Relaxed surfaces of Hf3Zr (P63/mmc)

Miller indices refer to the conventional cell with roughly a = 6.4 Å, c = 5.1 Å. A slab's termination, or an adsorbate's site, needn't be the most stable one. Unless it was free, the lattice is the bulk crystal's, which may come from another functional.

A (0001) slab (18 Hf and 6 Zr atoms), relaxed in r2SCAN:
24
Lattice="6.4201 0 0 -3.2101 5.56 0 0 0 27.6856" pbc="T T F"
Hf 0 1.825 7.599
Zr 3.21 1.853 7.616
Hf -1.629 4.647 7.599
Hf 1.629 4.647 7.599
Hf 1.597 0.922 9.987
Hf 4.823 0.922 9.987
Zr 0 3.707 9.965
Hf 3.21 3.716 9.987
Hf 0 1.844 12.594
Zr 3.21 1.853 12.614
Hf -1.613 4.638 12.594
Hf 1.613 4.638 12.594
Hf 1.597 0.922 15.091
Hf 4.823 0.922 15.091
Zr 0 3.707 15.071
Hf 3.21 3.716 15.091
Hf 0 1.844 17.698
Zr 3.21 1.853 17.721
Hf -1.613 4.638 17.698
Hf 1.613 4.638 17.698
Hf 1.581 0.913 20.087
Hf 4.839 0.913 20.087
Zr 0 3.707 20.07
Hf 3.21 3.735 20.087

A (10-10) slab (18 Hf and 6 Zr atoms), relaxed in r2SCAN:
24
Lattice="5.0742 0 0 0 6.4201 0 0 0 29.8266" pbc="T T F"
Zr 3.806 0 7.596
Hf 3.806 3.21 7.621
Hf 1.269 1.617 8.482
Hf 1.269 4.803 8.482
Hf 3.806 1.608 10.265
Hf 3.806 4.812 10.265
Zr 1.269 0 11.214
Hf 1.269 3.21 11.193
Zr 3.806 3.21 13.05
Hf 3.806 0 13.064
Hf 1.269 1.598 13.985
Hf 1.269 4.823 13.985
Hf 3.806 1.598 15.842
Hf 3.806 4.823 15.842
Hf 1.269 0 16.763
Zr 1.269 3.21 16.777
Zr 3.806 0 18.613
Hf 3.806 3.21 18.634
Hf 1.269 1.608 19.562
Hf 1.269 4.812 19.562
Hf 3.806 1.617 21.345
Hf 3.806 4.803 21.345
Zr 1.269 0 22.231
Hf 1.269 3.21 22.205

A (11-20) slab (24 Hf and 8 Zr atoms), relaxed in r2SCAN with the first 16 atoms held:
32
Lattice="5.0742 0 0 0 11.12 0 0 0 26.2413" pbc="T T F"
Zr 1.269 1.853 10.71
Hf 3.806 3.714 10.71
Hf 1.269 7.406 10.71
Zr 3.806 9.267 10.71
Hf 3.806 0.923 12.321
Hf 1.269 4.637 12.309
Hf 3.806 6.483 12.309
Hf 1.269 10.197 12.321
Hf 1.269 1.846 13.92
Zr 3.806 3.707 13.92
Zr 1.269 7.413 13.92
Hf 3.806 9.274 13.92
Hf 3.806 0.923 15.519
Hf 1.269 4.637 15.531
Hf 3.806 6.483 15.531
Hf 1.269 10.197 15.519
Zr 3.806 3.826 7.63
Zr 1.269 7.294 7.63
Hf 1.269 1.697 7.652
Hf 3.806 9.423 7.652
Hf 3.806 0.886 9.134
Hf 1.269 4.683 9.142
Hf 3.806 6.437 9.142
Hf 1.269 10.233 9.134
Zr 1.269 1.902 17.098
Hf 3.806 3.684 17.112
Hf 1.269 7.436 17.112
Zr 3.806 9.218 17.098
Hf 3.806 1.062 18.582
Hf 1.269 4.507 18.583
Hf 3.806 6.613 18.583
Hf 1.269 10.058 18.582

A (20-21) slab (30 Hf and 10 Zr atoms), relaxed in r2SCAN:
40
Lattice="6.4201 0 0 3.2101 11.5717 0 0 0 25.1709" pbc="T T F"
Zr 3.21 0.218 7.577
Hf 6.42 0.223 7.619
Hf 4.835 5.998 7.618
Hf 8.005 5.998 7.618
Hf 1.597 2.826 8.006
Hf 4.823 2.826 8.006
Zr 3.21 8.596 7.995
Hf 6.42 8.599 8
Zr 3.21 4.718 9.925
Hf 6.42 4.713 9.919
Hf 4.821 10.498 9.92
Hf 8.019 10.498 9.92
Hf 3.21 1.575 10.34
Hf 4.824 7.375 10.335
Hf 8.016 7.375 10.335
Zr 6.42 1.582 10.363
Hf 1.62 3.328 12.402
Hf 4.8 3.328 12.402
Zr 3.21 9.123 12.389
Hf 6.42 9.128 12.39
Hf 1.62 0.229 12.769
Hf 4.8 0.229 12.769
Hf 3.21 6.001 12.781
Zr 6.42 6.007 12.782
Hf 3.21 1.982 14.831
Zr 6.42 1.975 14.808
Hf 4.806 7.754 14.836
Hf 8.034 7.754 14.836
Zr 6.42 10.411 15.246
Hf 1.611 4.631 15.251
Hf 4.809 4.631 15.251
Hf 3.21 10.416 15.252
Hf 1.597 0.731 17.165
Hf 4.823 0.731 17.165
Hf 3.21 6.53 17.171
Zr 6.42 6.533 17.176
Zr 3.21 3.339 17.594
Hf 6.42 3.335 17.551
Hf 4.795 9.131 17.553
Hf 8.045 9.131 17.553

A (10-11) slab (18 Hf and 6 Zr atoms), relaxed in r2SCAN with the first 8 atoms held:
24
Lattice="6.4201 0 0 3.2101 7.5274 0 0 0 24.9971" pbc="T T F"
Hf 4.821 5.304 11.248
Hf 8.019 5.304 11.248
Hf 1.611 0.851 11.877
Hf 4.809 0.851 11.877
Hf 3.21 3.243 13.129
Zr 6.42 3.248 13.124
Zr 3.21 6.327 13.749
Hf 6.42 6.333 13.744
Hf 1.596 1.711 7.693
Hf 4.824 1.711 7.693
Hf 4.84 4.903 8.185
Hf 8.001 4.903 8.185
Zr 3.21 7.304 9.39
Hf 6.42 7.309 9.387
Hf 6.42 2.939 9.941
Zr 3.21 2.951 9.943
Hf 1.61 1.173 15.064
Hf 4.81 1.173 15.064
Hf 4.819 4.302 15.611
Hf 8.021 4.302 15.611
Hf 3.21 6.731 16.803
Zr 6.42 6.725 16.843
Hf 3.21 2.408 17.314
Zr 6.42 2.405 17.351

A (30-31) slab (36 Hf and 12 Zr atoms), relaxed in r2SCAN:
48
Lattice="6.4201 0 0 3.2101 16.2063 0 0 0 24.5746" pbc="T T F"
Hf 3.21 2.144 7.635
Zr 6.42 2.127 7.603
Hf 4.826 15.804 7.617
Hf 8.014 15.804 7.617
Zr 3.21 10.117 8.447
Hf 6.42 10.133 8.499
Hf 4.818 12.756 8.506
Hf 8.023 12.756 8.506
Hf 1.614 4.308 9.301
Hf 4.806 4.308 9.301
Hf 3.21 7.032 9.265
Zr 6.42 7.037 9.258
Hf 1.61 1.364 10.132
Hf 4.81 1.364 10.132
Zr 3.21 14.893 10.121
Hf 6.42 14.893 10.1
Hf 4.805 9.166 10.925
Hf 8.035 9.166 10.925
Hf 3.21 11.847 11.005
Zr 6.42 11.861 11.026
Hf 1.617 6.153 11.749
Hf 4.804 6.153 11.749
Hf 3.21 3.447 11.856
Zr 6.42 3.434 11.878
Zr 3.21 0.376 12.697
Hf 6.42 0.363 12.718
Hf 4.804 13.864 12.826
Hf 8.037 13.864 12.826
Zr 6.42 8.155 13.549
Hf 3.21 8.17 13.57
Hf 4.805 10.85 13.65
Hf 8.035 10.85 13.65
Hf 1.6 2.446 14.443
Hf 4.82 2.446 14.443
Zr 3.21 5.123 14.454
Hf 6.42 5.123 14.475
Hf 3.21 12.984 15.31
Zr 6.42 12.979 15.317
Hf 4.806 15.708 15.274
Hf 8.034 15.708 15.274
Hf 1.603 7.26 16.069
Hf 4.818 7.26 16.069
Zr 3.21 9.899 16.127
Hf 6.42 9.884 16.076
Hf 6.42 1.666 16.939
Zr 3.21 1.683 16.972
Hf 1.594 4.213 16.958
Hf 4.826 4.213 16.958

A (21-30) slab (30 Hf and 10 Zr atoms), relaxed in r2SCAN:
40
Lattice="5.0742 0 0 0 16.986 0 0 0 24.8095" pbc="T T F"
Hf 3.806 6.715 7.707
Hf 3.806 15.289 7.703
Hf 1.269 4.71 8.044
Zr 1.269 13.248 7.991
Hf 3.806 1.189 8.6
Zr 3.806 9.641 8.588
Hf 1.269 7.818 8.941
Hf 1.269 16.368 8.948
Hf 3.806 4.231 9.669
Hf 3.806 12.731 9.652
Hf 1.269 10.976 9.943
Zr 1.269 2.469 9.992
Hf 3.806 7.304 10.672
Zr 3.806 15.822 10.689
Hf 1.269 5.468 10.998
Hf 1.269 13.957 10.984
Hf 3.806 1.792 11.726
Hf 3.806 10.307 11.669
Zr 1.269 8.483 12.043
Hf 1.269 16.965 12.088
Hf 3.806 13.367 12.721
Zr 3.806 4.863 12.767
Hf 1.269 3.039 13.14
Hf 1.269 11.554 13.083
Hf 3.806 7.878 13.812
Hf 3.806 16.375 13.826
Hf 1.269 6.043 14.138
Zr 1.269 14.51 14.121
Zr 3.806 10.877 14.818
Hf 3.806 2.371 14.866
Hf 1.269 9.115 15.14
Hf 1.269 0.616 15.158
Hf 3.806 5.529 15.869
Hf 3.806 13.965 15.862
Zr 1.269 3.706 16.222
Hf 1.269 12.157 16.21
Zr 3.806 0.098 16.819
Hf 3.806 8.636 16.766
Hf 1.269 6.631 17.103
Hf 1.269 15.043 17.107

A (11-21) slab (24 Hf and 8 Zr atoms), relaxed in r2SCAN:
32
Lattice="8.1833 0 0 0.628 8.1591 0 0 0 24.5051" pbc="T T F"
Hf 7.666 2.012 7.691
Hf 2.303 3.394 7.701
Zr 3.879 6.123 7.654
Hf 6.698 7.511 7.711
Zr 8.033 4.772 8.833
Hf 3.622 0.734 8.861
Hf 5.081 3.567 8.85
Hf 1.308 7.656 8.877
Zr 6.461 0.97 10.248
Hf 1.144 2.298 10.221
Hf 2.688 5.044 10.216
Hf 5.538 6.359 10.223
Hf 3.932 2.379 11.532
Hf 6.733 3.751 11.54
Hf 8.326 6.429 11.541
Zr 2.963 7.818 11.545
Hf 8.026 1.116 12.973
Zr 1.44 3.836 12.96
Hf 4.26 5.225 12.964
Hf 5.853 7.903 12.965
Hf 2.63 1.197 14.284
Zr 5.497 2.525 14.257
Hf 7.047 5.295 14.282
Hf 1.714 6.61 14.289
Hf 8.335 2.762 15.644
Hf 3.094 3.998 15.628
Zr 4.553 6.882 15.672
Hf 7.504 8.087 15.655
Hf 1.472 0.101 16.804
Hf 4.291 1.483 16.814
Hf 5.887 4.144 16.794
Zr 0.523 5.531 16.851

A (21-31) slab (36 Hf and 12 Zr atoms), relaxed in r2SCAN with the first 20 atoms held:
48
Lattice="8.1833 0 0 3.7744 11.4002 0 0 0 26.0083" pbc="T T F"
Hf 3.933 3.444 10.735
Hf 5.825 9.135 10.742
Zr 2.36 0.799 11.388
Hf 4.252 6.497 11.383
Zr 9.598 5.178 11.712
Hf 11.48 10.88 11.717
Hf 8.025 2.533 12.365
Hf 9.907 8.242 12.358
Hf 5.197 1.211 12.684
Hf 7.079 6.919 12.676
Zr 5.506 4.274 13.33
Hf 7.398 9.973 13.325
Hf 2.669 2.955 13.658
Zr 4.561 8.653 13.653
Hf 1.096 0.317 14.299
Hf 2.988 6.008 14.306
Hf 8.343 4.686 14.625
Hf 10.226 10.395 14.618
Hf 6.77 2.048 15.266
Zr 8.653 7.75 15.271
Zr 7.939 5.369 7.721
Hf 9.8 11.122 7.746
Hf 5.231 3.885 8.012
Zr 7.128 9.591 7.981
Hf 3.586 1.169 8.576
Hf 5.5 6.854 8.572
Hf 2.654 5.535 8.918
Hf 4.522 11.252 8.926
Zr 2.971 8.696 9.441
Hf 1.101 2.99 9.452
Zr 6.435 1.784 9.786
Hf 8.317 7.474 9.793
Hf 6.773 4.81 10.42
Hf 8.664 10.495 10.432
Zr 3.913 0.687 15.568
Hf 5.795 6.388 15.593
Hf 4.259 3.726 16.22
Hf 6.149 9.417 16.224
Hf 1.442 2.498 16.541
Hf 3.321 8.18 16.563
Hf 9.955 5.648 17.089
Zr 11.847 11.352 17.101
Hf 8.971 10.026 17.432
Zr 7.102 4.34 17.451
Hf 5.431 1.604 17.994
Hf 7.309 7.323 18.009
Hf 2.79 0.096 18.269
Hf 4.639 5.802 18.267

A (10-12) slab (30 Hf and 10 Zr atoms), relaxed in r2SCAN:
40
Lattice="6.4201 0 0 0 12.223 0 0 0 25.7714" pbc="T T F"
Hf 3.21 10.349 7.687
Zr 0 10.362 7.673
Hf 1.571 3.502 8.035
Hf 4.849 3.502 8.035
Hf 1.608 7.952 8.644
Hf 4.812 7.952 8.644
Hf 0 1.005 9.048
Zr 3.21 1 9.045
Hf 0 5.346 9.844
Zr 3.21 5.338 9.888
Hf 1.613 10.656 10.173
Hf 4.807 10.656 10.173
Hf 1.593 2.797 10.945
Hf 4.827 2.797 10.945
Zr 0 8.047 11.266
Hf 3.21 8.066 11.268
Zr 0 0.338 12.128
Hf 3.21 0.33 12.115
Hf 1.588 5.589 12.546
Hf 4.832 5.589 12.546
Hf 1.622 10.002 13.226
Hf 4.799 10.002 13.226
Zr 3.21 3.03 13.643
Hf 0 3.038 13.656
Hf 0 7.525 14.504
Zr 3.21 7.544 14.505
Hf 1.617 0.571 14.827
Hf 4.803 0.571 14.827
Hf 1.597 4.934 15.599
Hf 4.823 4.934 15.599
Hf 3.21 10.245 15.927
Zr 0 10.253 15.884
Zr 0 2.367 16.727
Hf 3.21 2.363 16.723
Hf 1.602 7.638 17.128
Hf 4.818 7.638 17.128
Hf 1.639 12.088 17.737
Hf 4.782 12.088 17.737
Hf 0 5.242 18.084
Zr 3.21 5.229 18.099

A (21-32) slab (42 Hf and 14 Zr atoms), relaxed in r2SCAN:
56
Lattice="8.1833 0 0 1.8904 13.6765 0 0 0 25.7914" pbc="T T F"
Hf 7.125 2.952 7.703
Hf 4.012 9.826 7.693
Zr 9.414 11.169 7.934
Hf 4.362 4.27 7.978
Hf 5.897 0.227 8.511
Zr 2.783 7.05 8.454
Hf 3.066 1.592 8.639
Hf 8.103 8.446 8.634
Hf 6.492 11.057 9.145
Hf 1.458 4.214 9.15
Zr 6.717 5.479 9.357
Hf 3.598 12.301 9.393
Zr 0.275 1.375 9.896
Hf 5.294 8.249 9.906
Hf 5.539 2.668 10.242
Hf 2.393 9.494 10.214
Hf 3.919 5.41 10.729
Hf 8.974 12.241 10.736
Hf 1.045 6.746 10.966
Zr 6.07 13.594 11.002
Hf 2.663 2.589 11.511
Zr 7.713 9.404 11.525
Hf 8.03 3.873 11.814
Hf 4.866 10.703 11.806
Hf 6.469 6.513 12.364
Hf 3.3 13.344 12.359
Hf 6.788 1.057 12.635
Zr 3.633 7.914 12.623
Zr 5.185 3.674 13.168
Hf 2.03 10.531 13.157
Hf 2.349 5.074 13.427
Hf 7.408 11.92 13.433
Hf 3.952 0.885 13.985
Hf 8.971 7.715 13.977
Zr 1.105 2.184 14.266
Hf 6.155 8.999 14.28
Hf 7.773 4.842 14.826
Zr 4.638 11.67 14.789
Hf 4.899 6.178 15.063
Hf 9.917 13.024 15.055
Hf 3.279 8.919 15.549
Hf 6.425 2.094 15.577
Hf 3.523 3.339 15.885
Zr 8.543 10.212 15.896
Zr 2.1 6.109 16.435
Hf 7.11 12.964 16.398
Hf 2.326 0.531 16.647
Hf 7.36 7.374 16.641
Hf 0.715 3.142 17.158
Hf 5.752 9.995 17.153
Zr 6.035 4.538 17.337
Hf 2.921 11.361 17.281
Hf 4.456 7.318 17.814
Zr 7.587 0.419 17.857
Hf 4.806 1.761 18.098
Hf 1.692 8.636 18.088

A (11-22) slab (36 Hf and 12 Zr atoms), relaxed in r2SCAN with the first 16 atoms held:
48
Lattice="8.1833 0 0 0 11.12 0 0 0 25.9514" pbc="T T F"
Hf 6.761 0.923 11.489
Hf 2.669 4.637 11.489
Hf 6.77 6.483 11.481
Hf 2.679 10.197 11.481
Zr 1.415 1.853 12.48
Zr 5.506 3.707 12.48
Hf 1.415 7.406 12.48
Hf 5.506 9.274 12.48
Hf 4.252 0.923 13.471
Hf 0.16 4.637 13.471
Hf 4.242 6.483 13.479
Hf 0.151 10.197 13.479
Hf 7.079 1.846 14.47
Hf 2.988 3.714 14.47
Zr 7.079 7.413 14.47
Zr 2.988 9.267 14.47
Hf 3.576 0.842 7.619
Hf 7.668 4.718 7.619
Hf 3.616 6.469 7.628
Hf 7.708 10.21 7.628
Zr 6.45 1.841 8.596
Zr 2.358 3.719 8.596
Hf 6.457 7.399 8.615
Hf 2.365 9.281 8.615
Hf 1.115 0.876 9.426
Hf 5.206 4.684 9.426
Hf 1.104 6.443 9.42
Hf 5.196 10.237 9.42
Hf 3.921 1.841 10.436
Hf 8.013 3.718 10.436
Zr 3.913 7.417 10.459
Zr 8.005 9.263 10.459
Hf 1.743 0.923 15.505
Hf 5.835 4.637 15.505
Hf 1.759 6.483 15.508
Hf 5.851 10.197 15.508
Zr 4.572 1.899 16.546
Zr 0.481 3.661 16.546
Hf 4.562 7.439 16.531
Hf 0.47 9.241 16.531
Hf 7.419 0.93 17.337
Hf 3.328 4.63 17.337
Hf 7.409 6.504 17.332
Hf 3.317 10.176 17.332
Hf 2.078 1.865 18.327
Hf 6.169 3.695 18.327
Zr 2.078 7.454 18.361
Zr 6.169 9.226 18.361
